Relaxed surfaces of EuGa2Te4 (Cccm)

Miller indices refer to the conventional cell with roughly a = 6.8 Å, b = 11.6 Å, c = 11.7 Å. A slab's termination, or an adsorbate's site, needn't be the most stable one. Unless it was free, the lattice is the bulk crystal's, which may come from another functional.

A (011) slab (8 Eu, 16 Ga and 32 Te atoms), relaxed in r2SCAN+rVV10:
56
Lattice="6.7258 0 0 0 16.2912 0 0 0 30.5582" pbc="T T F"
Te 1.358 4.645 7.616
Te 4.781 7.606 7.629
Te 2.005 12.79 7.616
Te 5.308 15.752 7.629
Ga 3.159 6.01 8.959
Ga 6.52 6.221 9.046
Ga 0.204 14.155 8.959
Ga 3.569 14.366 9.046
Eu 0.007 2.038 9.364
Eu 3.356 10.184 9.364
Te 4.901 4.673 10.475
Te 1.601 7.529 10.501
Te 5.188 12.818 10.475
Te 1.762 15.675 10.501
Te 5.14 0.56 11.84
Te 1.668 3.484 11.836
Te 4.949 8.706 11.84
Te 1.695 11.63 11.836
Ga 3.354 1.95 13.181
Eu 3.308 6.103 13.196
Ga 0.009 10.095 13.181
Eu 0.055 14.248 13.196
Ga 0.005 2.088 13.344
Ga 3.358 10.234 13.344
Te 1.692 0.571 14.694
Te 4.943 3.475 14.669
Te 1.671 8.717 14.694
Te 5.145 11.621 14.669
Te 1.783 4.632 15.887
Te 5.034 7.536 15.863
Te 1.58 12.778 15.887
Te 5.055 15.682 15.863
Ga 6.721 6.02 17.213
Ga 3.367 14.165 17.213
Eu 3.418 2.005 17.361
Ga 3.371 6.158 17.376
Eu 6.671 10.151 17.361
Ga 6.717 14.304 17.376
Te 5.058 4.624 18.721
Te 1.586 7.548 18.717
Te 5.031 12.77 18.721
Te 1.777 15.693 18.717
Te 5.125 0.579 20.056
Te 1.825 3.435 20.082
Te 4.964 8.725 20.056
Te 1.538 11.58 20.082
Eu 6.719 6.07 21.194
Eu 3.37 14.216 21.194
Ga 0.206 1.887 21.512
Ga 3.157 10.032 21.512
Ga 3.566 2.098 21.598
Ga 6.523 10.244 21.598
Te 1.945 0.502 22.929
Te 5.368 3.463 22.94
Te 1.418 8.647 22.929
Te 4.721 11.609 22.94

A (112) slab (12 Eu, 24 Ga and 48 Te atoms), relaxed in r2SCAN+rVV10:
84
Lattice="13.3161 0 0 -6.522 16.3739 0 0 0 26.5414" pbc="T T F"
Te -4.666 11.846 7.534
Te 1.992 11.846 7.534
Te -1.39 8.802 7.687
Te 5.268 8.802 7.687
Te -0.177 2.862 8.235
Te 6.481 2.862 8.235
Te 3.211 5.629 8.262
Te 9.869 5.629 8.262
Ga 2.327 3.346 8.623
Ga 8.985 3.346 8.623
Ga 0.066 10.752 8.614
Ga 6.724 10.752 8.614
Eu -0.092 6.112 9.242
Eu 6.566 6.112 9.242
Eu -3.448 14.056 9.503
Eu 3.21 14.056 9.503
Te -0.091 14.931 9.657
Te 6.567 14.931 9.657
Te 3.17 1.21 9.861
Te 9.828 1.21 9.861
Ga 0.491 1.082 10.04
Ga 7.149 1.082 10.04
Ga -2.457 9.187 10.045
Ga 4.201 9.187 10.045
Te 1.646 8.837 10.543
Te 8.305 8.837 10.543
Te -1.475 11.581 10.623
Te 5.183 11.581 10.623
Te 1.613 4.662 11.836
Te 8.271 4.662 11.836
Te -1.485 7.495 11.895
Te 5.173 7.495 11.895
Ga -0.767 15.304 12.191
Ga 5.891 15.304 12.191
Ga 2.623 7.061 12.291
Ga 9.281 7.061 12.291
Te -0.157 1.429 12.586
Te 6.502 1.429 12.586
Te -3.392 15.023 12.617
Te 3.266 15.023 12.617
Eu 3.194 1.993 13.224
Eu 9.852 1.993 13.224
Eu 0.067 10.175 13.317
Eu 6.725 10.175 13.317
Te 0.131 13.52 13.924
Te 6.789 13.52 13.924
Te -3.241 10.74 13.956
Te 3.417 10.74 13.956
Ga 0.638 5.108 14.25
Ga 7.296 5.108 14.25
Ga -2.494 13.239 14.35
Ga 4.164 13.239 14.35
Te 4.746 4.673 14.646
Te 11.404 4.673 14.646
Te 1.648 7.507 14.705
Te 8.307 7.507 14.705
Te 4.736 0.588 15.918
Te 11.394 0.588 15.918
Te 1.615 3.331 15.998
Te 8.273 3.331 15.998
Ga -0.94 2.982 16.496
Ga 5.718 2.982 16.496
Ga -3.889 11.086 16.501
Ga 2.77 11.086 16.501
Te 0.091 10.959 16.68
Te 6.749 10.959 16.68
Te -3.17 13.611 16.884
Te 3.488 13.611 16.884
Eu 0.187 14.487 17.039
Eu 6.845 14.487 17.039
Eu 3.353 6.057 17.299
Eu 10.011 6.057 17.299
Ga 3.195 1.416 17.927
Ga 9.854 1.416 17.927
Ga 0.934 8.823 17.918
Ga 7.592 8.823 17.918
Te 0.05 6.54 18.28
Te 6.708 6.54 18.28
Te -3.22 9.306 18.306
Te 3.438 9.306 18.306
Te 4.651 3.367 18.855
Te 11.31 3.367 18.855
Te 1.269 0.322 19.007
Te 7.927 0.322 19.007

A (103) slab (16 Eu, 32 Ga and 64 Te atoms), relaxed in r2SCAN+rVV10:
112
Lattice="11.4927 0 0 0 23.2475 0 0 0 28.8314" pbc="T T F"
Ga 2.909 2.983 8.429
Te 2.628 5.456 8.421
Ga 2.838 14.606 8.429
Te 3.118 17.08 8.421
Te 0.788 1.517 8.468
Te 2.903 9.103 8.458
Te 4.958 13.141 8.468
Te 2.844 20.727 8.458
Te 4.85 1.337 8.594
Te 0.897 12.961 8.594
Eu 5.411 7.089 9.027
Eu 0.335 18.713 9.027
Ga 3.032 11.57 9.351
Ga 2.714 23.194 9.351
Ga 8.686 0.077 9.954
Te 8.575 6.191 10.001
Ga 8.553 11.7 9.954
Te 8.664 17.815 10.001
Te 8.524 2.551 10.076
Te 10.622 10.173 10.055
Te 8.715 14.175 10.076
Te 6.617 21.796 10.055
Eu 11.477 4.208 10.327
Te 6.574 10.046 10.278
Eu 5.762 15.832 10.327
Te 10.665 21.67 10.278
Ga 8.735 8.643 11.018
Ga 8.504 20.267 11.018
Ga 2.754 8.693 11.051
Ga 2.992 20.316 11.051
Eu 5.792 1.393 11.845
Eu 11.447 13.017 11.845
Te 2.855 3.257 11.883
Te 0.8 7.155 11.927
Te 2.891 14.88 11.883
Te 4.946 18.779 11.927
Te 2.862 11.154 11.985
Te 2.884 22.778 11.985
Te 4.833 7.292 12.091
Te 0.914 18.916 12.091
Ga 8.462 5.731 12.637
Ga 8.777 17.354 12.637
Ga 2.852 5.729 12.786
Ga 2.894 17.353 12.786
Te 8.679 0.346 13.448
Te 8.56 11.969 13.448
Te 10.614 4.387 13.488
Te 6.625 16.011 13.488
Te 6.562 4.187 13.593
Te 8.579 8.182 13.612
Eu 5.702 10.116 13.608
Te 10.677 15.811 13.593
Te 8.66 19.805 13.612
Eu 0.044 21.74 13.608
Ga 8.705 2.82 14.347
Ga 8.534 14.444 14.347
Ga 2.788 2.813 14.487
Ga 2.958 14.437 14.487
Te 4.931 1.446 15.242
Eu 11.449 7.14 15.226
Te 2.833 9.075 15.223
Te 0.815 13.07 15.242
Eu 5.791 18.764 15.226
Te 2.914 20.699 15.223
Te 0.88 1.245 15.346
Te 4.866 12.869 15.346
Te 2.814 5.287 15.387
Te 2.933 16.911 15.387
Ga 8.599 11.527 16.049
Ga 8.64 23.151 16.049
Ga 2.715 11.526 16.197
Ga 3.031 23.15 16.197
Te 10.579 9.964 16.744
Te 6.66 21.588 16.744
Te 8.638 2.376 16.95
Te 8.609 6.103 16.851
Te 6.546 10.102 16.908
Te 8.601 14 16.95
Te 8.63 17.727 16.851
Te 10.693 21.725 16.908
Eu 5.701 4.241 16.988
Eu 0.045 15.864 16.988
Ga 2.988 8.615 17.817
Ga 8.5 8.564 17.784
Ga 2.758 20.238 17.817
Ga 8.739 20.188 17.784
Eu 0.017 1.424 18.506
Eu 5.729 13.048 18.506
Te 0.829 7.21 18.557
Te 4.918 18.834 18.557
Te 2.97 3.082 18.759
Te 4.876 7.086 18.779
Te 2.828 11.066 18.834
Te 2.777 14.706 18.759
Te 0.87 18.71 18.779
Te 2.919 22.69 18.834
Ga 2.809 5.557 18.881
Ga 2.938 17.181 18.881
Ga 8.778 5.687 19.485
Ga 8.461 17.311 19.485
Eu 11.158 10.166 19.808
Eu 6.081 21.79 19.808
Te 6.643 4.295 20.239
Te 10.596 15.919 20.239
Te 8.865 0.174 20.413
Ga 8.583 2.647 20.395
Te 10.703 4.114 20.367
Te 8.649 8.153 20.377
Te 8.374 11.798 20.413
Ga 8.656 14.271 20.395
Te 6.536 15.737 20.367
Te 8.59 19.777 20.377

A (113) slab (16 Eu, 32 Ga and 64 Te atoms), relaxed in r2SCAN+rVV10:
112
Lattice="13.3161 0 0 -3.1249 20.8946 0 0 0 26.7545" pbc="T T F"
Te -0.017 11.397 7.848
Te 6.641 11.397 7.848
Te 1.486 0.783 7.98
Te 8.144 0.783 7.98
Eu 3.391 6.313 8.276
Eu 10.049 6.313 8.276
Ga 2.48 11.864 8.293
Ga 9.138 11.864 8.293
Te 3.345 14.171 8.309
Te 10.003 14.171 8.309
Ga 3.914 1.444 8.371
Ga 10.572 1.444 8.371
Te 5.159 3.617 8.406
Te 11.817 3.617 8.406
Te 0.041 6.955 8.431
Te 6.699 6.955 8.431
Te -1.484 17.288 8.356
Te 5.174 17.288 8.356
Te 1.964 20.124 8.967
Te 8.622 20.124 8.967
Te 3.396 9.583 9.178
Te 10.054 9.583 9.178
Ga 0.723 9.367 9.327
Ga 7.381 9.367 9.327
Ga -0.592 19.582 9.253
Ga 6.067 19.582 9.253
Eu 0.03 14.453 9.42
Eu 6.688 14.453 9.42
Ga -2.384 17.266 10.807
Ga 4.274 17.266 10.807
Eu -0.042 1.579 10.883
Eu 6.616 1.579 10.883
Ga -0.666 6.801 11.036
Ga 5.992 6.801 11.036
Te 1.693 16.839 11.182
Te 8.352 16.839 11.182
Te 3.321 6.593 11.383
Te 9.979 6.593 11.383
Te 3.3 2.096 11.659
Te 9.958 2.096 11.659
Te 1.744 12.5 11.71
Te 8.402 12.5 11.71
Te -1.508 19.568 11.765
Te 5.15 19.568 11.765
Te 0.052 9.192 11.872
Te 6.71 9.192 11.872
Te -1.406 15.244 12.277
Te 5.252 15.244 12.277
Te 0.102 4.68 12.374
Te 6.76 4.68 12.374
Ga 4.138 4.408 12.583
Ga 10.796 4.408 12.583
Ga 2.686 14.813 12.556
Ga 9.344 14.813 12.556
Eu 3.389 9.673 12.683
Eu 10.047 9.673 12.683
Eu 0.144 17.602 14.072
Eu 6.802 17.602 14.072
Ga 2.52 1.973 14.171
Ga 9.178 1.973 14.171
Ga 0.847 12.462 14.199
Ga 7.505 12.462 14.199
Te -0.102 1.7 14.38
Te 6.556 1.7 14.38
Te -1.719 12.032 14.477
Te 4.939 12.032 14.477
Te 3.481 18.083 14.882
Te 10.139 18.083 14.882
Te 5.041 7.707 14.99
Te 11.699 7.707 14.99
Te 1.789 14.776 15.045
Te 8.447 14.776 15.045
Te 3.358 4.285 15.095
Te 10.016 4.285 15.095
Te 0.212 20.682 15.371
Te 6.87 20.682 15.371
Te 1.84 10.436 15.573
Te 8.498 10.436 15.573
Ga -2.459 20.475 15.718
Ga 4.199 20.475 15.718
Eu 0.042 4.801 15.872
Eu 6.7 4.801 15.872
Ga -0.741 10.01 15.948
Ga 5.918 10.01 15.948
Eu 3.503 12.822 17.335
Eu 10.161 12.822 17.335
Ga 2.811 17.908 17.427
Ga 9.469 17.908 17.427
Ga 4.125 7.693 17.501
Ga 10.783 7.693 17.501
Te 0.138 17.692 17.576
Te 6.796 17.692 17.576
Te 1.57 7.151 17.787
Te 8.228 7.151 17.787
Te 1.499 2.764 18.349
Te 8.157 2.764 18.349
Te 3.492 20.32 18.324
Te 10.15 20.32 18.324
Ga 2.744 4.937 18.384
Ga 9.402 4.937 18.384
Te 5.017 9.988 18.398
Te 11.675 9.988 18.398
Te 0.188 13.104 18.446
Te 6.846 13.104 18.446
Eu 3.267 0.068 18.479
Eu 9.925 0.068 18.479
Ga 1.053 15.412 18.462
Ga 7.711 15.412 18.462
Te 5.173 5.598 18.775
Te 11.831 5.598 18.775
Te 3.55 15.878 18.907
Te 10.208 15.878 18.907

A (111) slab (8 Eu, 16 Ga and 32 Te atoms), relaxed in r2SCAN+rVV10:
56
Lattice="13.3161 0 0 3.3971 12.9235 0 0 0 24.1489" pbc="T T F"
Te 1.959 2.386 7.482
Te 8.617 2.386 7.482
Te 3.364 8.403 7.658
Te 10.022 8.403 7.658
Ga 7.642 8.24 8.29
Ga 14.3 8.24 8.29
Te 6.546 5.891 8.442
Te 13.204 5.891 8.442
Te 8.604 12.495 8.501
Te 15.262 12.495 8.501
Eu 3.214 5.125 8.605
Eu 9.872 5.125 8.605
Ga 6.747 1.655 8.921
Ga 13.405 1.655 8.921
Te 6.643 9.609 10.252
Te 13.301 9.609 10.252
Te 5.143 3.096 10.504
Te 11.801 3.096 10.504
Ga 4.083 0.682 10.568
Ga 10.741 0.682 10.568
Eu 3.356 10.309 10.596
Eu 10.015 10.309 10.596
Ga 5.829 7.108 10.704
Ga 12.487 7.108 10.704
Te 1.576 0.425 11.265
Te 8.234 0.425 11.265
Te 3.241 6.954 11.286
Te 9.9 6.954 11.286
Te 6.814 5.97 12.863
Te 13.472 5.97 12.863
Te 8.479 12.498 12.884
Te 15.137 12.498 12.884
Ga 4.227 5.816 13.445
Ga 10.885 5.816 13.445
Eu 6.699 2.614 13.553
Eu 13.357 2.614 13.553
Te 4.912 9.827 13.645
Te 11.57 9.827 13.645
Ga 5.972 12.242 13.581
Ga 12.631 12.242 13.581
Te 3.412 3.315 13.897
Te 10.07 3.315 13.897
Ga 3.308 11.268 15.228
Ga 9.966 11.268 15.228
Eu 6.841 7.798 15.544
Eu 13.499 7.798 15.544
Te 1.451 0.428 15.648
Te 8.109 0.428 15.648
Te 3.509 7.033 15.707
Te 10.167 7.033 15.707
Ga 2.413 4.683 15.859
Ga 9.071 4.683 15.859
Te 6.691 4.521 16.491
Te 13.35 4.521 16.491
Te 8.096 10.538 16.667
Te 14.755 10.538 16.667

A (102) slab (12 Eu, 24 Ga and 48 Te atoms), relaxed in r2SCAN+rVV10:
84
Lattice="11.4927 0 0 0 17.7275 0 0 0 28.7253" pbc="T T F"
Te 0.813 7.844 7.507
Te 10.68 16.707 7.506
Te 2.601 3.766 8.387
Te 8.891 12.629 8.387
Ga 1.736 6.148 9.028
Ga 9.756 15.012 9.028
Te 3.242 0.106 9.072
Te 8.251 8.97 9.073
Eu 0.233 1.494 9.202
Eu 11.26 10.359 9.201
Ga 8.564 6.528 9.374
Ga 2.929 15.392 9.375
Te 6.462 5.099 9.802
Te 5.03 13.963 9.802
Te 10.493 4.921 9.971
Te 1 13.784 9.971
Te 8.554 1.139 10.565
Te 2.939 10.002 10.565
Ga 2.886 3.755 10.993
Ga 8.607 12.619 10.993
Ga 8.315 3.729 11.058
Ga 3.177 12.593 11.057
Eu 5.759 8.151 11.199
Eu 5.733 17.015 11.199
Te 2.754 6.365 11.466
Te 8.738 15.229 11.465
Te 4.856 2.456 12.187
Te 0.801 2.561 12.213
Te 6.637 11.319 12.187
Te 10.691 11.425 12.213
Te 8.643 7.479 12.824
Te 2.85 16.343 12.824
Ga 8.68 1.208 13.215
Ga 2.813 10.072 13.215
Ga 2.787 1.219 13.267
Eu 11.454 5.631 13.285
Ga 8.706 10.083 13.267
Eu 0.039 14.495 13.285
Te 8.553 3.808 13.689
Te 2.94 12.671 13.688
Te 4.895 8.847 14.338
Te 6.598 17.711 14.337
Te 0.851 8.746 14.388
Te 10.641 17.609 14.388
Te 2.807 4.921 15.037
Te 8.686 13.785 15.037
Eu 5.707 3.098 15.44
Eu 5.786 11.962 15.44
Ga 2.934 7.521 15.51
Ga 8.533 7.51 15.458
Ga 2.96 16.373 15.458
Ga 8.559 16.385 15.51
Te 2.897 1.249 15.902
Te 8.596 10.113 15.901
Te 6.548 6.168 16.513
Te 10.602 6.274 16.539
Te 4.945 15.032 16.512
Te 0.891 15.137 16.538
Te 8.501 2.364 17.26
Te 2.992 11.228 17.259
Eu 0.013 0.578 17.526
Eu 11.48 9.442 17.526
Ga 2.569 5 17.668
Ga 8.633 4.974 17.733
Ga 2.86 13.838 17.732
Ga 8.924 13.864 17.668
Te 2.808 7.59 18.161
Te 8.685 16.454 18.161
Te 4.746 3.809 18.755
Te 6.746 12.672 18.754
Te 0.716 3.63 18.924
Te 10.777 12.494 18.924
Ga 2.817 2.201 19.351
Ga 8.675 11.065 19.351
Eu 5.979 7.234 19.524
Eu 5.513 16.099 19.523
Ga 7.483 2.581 19.698
Te 8.988 8.623 19.653
Ga 4.01 11.445 19.697
Te 2.504 17.487 19.653
Te 8.348 4.963 20.338
Te 3.145 13.827 20.338
Te 6.56 0.886 21.219
Te 4.933 9.749 21.218

A (110) slab (8 Eu, 16 Ga and 32 Te atoms), relaxed in r2SCAN+rVV10 with the first 36 atoms held:
56
Lattice="11.5465 0 0 0 13.3161 0 0 0 29.8503" pbc="T T F"
Eu 2.887 0 12.023
Eu 8.66 0 12.023
Te 3.732 3.329 12.023
Te 7.814 3.329 12.023
Eu 2.887 6.658 12.023
Eu 8.66 6.658 12.023
Te 3.732 9.987 12.023
Te 7.814 9.987 12.023
Te 0 1.532 12.965
Te 0 8.19 12.965
Ga 0 4.093 13.535
Ga 5.773 4.083 13.519
Ga 5.773 10.741 13.519
Ga 0 10.751 13.535
Te 5.773 0.071 13.82
Te 5.773 6.729 13.82
Te 2.041 5.028 14.925
Te 9.505 5.028 14.925
Te 2.041 11.686 14.925
Te 9.505 11.686 14.925
Te 5.773 3.326 16.031
Te 5.773 9.984 16.031
Ga 0 5.962 16.315
Ga 5.773 5.972 16.332
Ga 0 12.62 16.315
Ga 5.773 12.63 16.332
Te 0 1.865 16.885
Te 0 8.523 16.885
Te 3.732 0.068 17.828
Te 7.814 0.068 17.828
Eu 2.887 3.397 17.828
Eu 8.66 3.397 17.828
Te 3.732 6.726 17.828
Te 7.814 6.726 17.828
Eu 2.887 10.055 17.828
Eu 8.66 10.055 17.828
Te 2.05 1.577 9.178
Te 9.497 1.576 9.178
Ga 0 0.041 9.395
Te 5.77 6.647 9.978
Te 5.773 13.21 10.078
Ga 0 2.64 10.5
Ga 5.773 2.249 10.828
Ga 5.773 8.965 10.823
Te 0.001 11.254 10.815
Te 0 5.19 11.053
Te 0 11.523 18.797
Ga 5.773 1.148 19.022
Te 0.001 5.459 19.036
Ga 5.773 7.748 19.027
Ga 0 0.757 19.35
Te 5.773 3.503 19.773
Te 5.77 10.066 19.872
Ga 0 3.356 20.456
Te 2.05 1.82 20.672
Te 9.497 1.822 20.673

A (122) slab (12 Eu, 24 Ga and 48 Te atoms), relaxed in r2SCAN+rVV10 with the first 36 atoms held:
84
Lattice="16.2912 0 0 8.1076 15.7256 0 0 0 26.7255" pbc="T T F"
Te 15.694 4.085 11.312
Eu 10.192 1.822 11.621
Ga 14.338 1.852 11.553
Eu 6.1 9.685 11.621
Ga 10.246 9.731 11.562
Ga 6.045 1.775 11.679
Ga 18.244 9.654 11.689
Te 16.888 7.421 11.93
Te 8.742 7.583 12.028
Te 15.673 15.363 11.982
Te 23.819 15.363 11.982
Te 4.672 6.883 13.002
Te 12.818 6.883 13.002
Te 11.603 14.663 12.956
Te 19.748 14.825 13.054
Ga 6.192 4.745 13.304
Ga 18.392 12.592 13.295
Ga 14.191 4.668 13.431
Eu 18.337 4.698 13.363
Ga 10.099 12.515 13.421
Eu 14.245 12.561 13.363
Te 12.834 2.435 13.672
Te 11.619 10.377 13.724
Te 19.765 10.377 13.724
Te 4.689 2.597 13.77
Te 8.764 1.896 14.744
Te 16.909 1.896 14.744
Te 7.549 9.677 14.698
Te 15.694 9.838 14.796
Ga 14.338 7.605 15.036
Ga 10.246 15.484 15.046
Eu 10.192 7.575 15.105
Eu 22.391 15.438 15.105
Ga 6.045 7.529 15.163
Ga 18.244 15.407 15.173
Te 16.888 13.174 15.414
Te 15.791 13.859 7.697
Te 16.78 5.893 7.806
Te 15.664 9.491 8.13
Te 16.934 1.391 8.184
Eu 18.18 11.642 8.529
Ga 14.643 11.713 8.556
Ga 17.705 3.651 8.805
Te 4.786 1.135 9.444
Te 11.562 8.903 9.421
Te 12.75 1.064 9.571
Te 19.736 8.949 9.551
Ga 18.305 6.719 9.772
Te 21.144 12.248 9.816
Ga 14.356 14.738 9.763
Te 11.638 4.551 9.918
Eu 14.288 6.866 9.915
Eu 10.232 14.963 10.042
Te 3.401 4.545 10.239
Te 12.827 12.555 10.183
Ga 10.539 6.727 10.32
Ga 21.711 14.576 10.578
Te 7.545 3.906 11.22
Te 8.759 11.883 11.192
Te 16.805 11.837 11.348
Te 15.778 5.422 15.377
Te 7.532 5.376 15.534
Te 8.746 13.354 15.506
Ga 10.873 2.684 16.146
Ga 5.752 10.532 16.405
Te 3.464 4.704 16.544
Te 12.889 12.714 16.488
Eu 6.059 2.295 16.683
Eu 18.293 10.393 16.811
Te 20.945 12.709 16.808
Te 11.438 5.012 16.91
Ga 1.935 2.521 16.963
Ga 14.275 10.539 16.951
Te 11.724 0.47 17.154
Te 12.846 8.309 17.175
Te 3.398 0.398 17.282
Te 4.728 8.355 17.304
Ga 14.877 13.61 17.919
Ga 17.939 5.548 18.17
Eu 14.403 5.616 18.196
Te 7.541 0.144 18.542
Te 16.917 7.77 18.597
Te 15.799 11.367 18.918
Te 16.793 3.401 19.029

A (100) slab (8 Eu, 16 Ga and 32 Te atoms, net moment 1.8 μB), relaxed in r2SCAN+rVV10:
56
Lattice="11.4927 0 0 0 11.5465 0 0 0 32.2558" pbc="T T F"
Ga 1.043 5.534 8.904
Te 10.115 4.808 9.014
Te 2.287 7.743 9.319
Te 1.001 0.044 9.456
Te 2.789 3.728 9.471
Ga 8.367 5.675 10.973
Ga 2.996 5.834 11.062
Ga 2.613 0.076 11.319
Eu 0.126 2.798 11.326
Eu 0.175 8.919 11.558
Te 8.677 7.864 12.535
Te 8.664 3.664 12.728
Te 0.893 5.8 12.728
Te 10.824 0.108 12.845
Te 4.97 5.868 12.787
Te 3.098 9.581 12.849
Te 3.048 2.107 12.862
Te 6.635 0.047 12.99
Ga 8.831 5.823 14.257
Ga 8.801 0.073 14.387
Eu 5.918 2.849 14.509
Ga 2.879 5.814 14.459
Eu 5.942 8.795 14.503
Ga 2.959 0.074 14.584
Te 6.741 5.839 15.932
Te 10.774 5.829 16.037
Te 3.046 3.786 16.128
Te 3.013 7.868 16.085
Te 8.793 9.559 16.128
Te 5.027 0.056 16.219
Te 8.759 2.095 16.17
Te 0.995 0.066 16.324
Ga 8.706 5.847 17.672
Eu 0.172 8.622 17.747
Ga 8.625 0.041 17.796
Eu 0.196 3.022 17.753
Ga 3.055 5.846 17.868
Ga 3.084 0.049 17.998
Te 0.888 5.821 19.266
Te 8.844 3.807 19.407
Te 5.078 5.881 19.411
Te 8.795 7.88 19.394
Te 6.64 0.027 19.528
Te 10.717 0.095 19.469
Te 2.918 9.438 19.528
Te 2.93 2.091 19.721
Eu 5.922 3.146 20.698
Ga 8.359 5.85 20.937
Eu 5.872 8.571 20.93
Ga 8.742 0.061 21.193
Ga 2.621 11.448 21.283
Te 6.747 5.817 22.8
Te 8.536 9.502 22.785
Te 8.033 1.969 22.937
Te 4.369 10.581 23.242
Ga 6.789 11.307 23.352
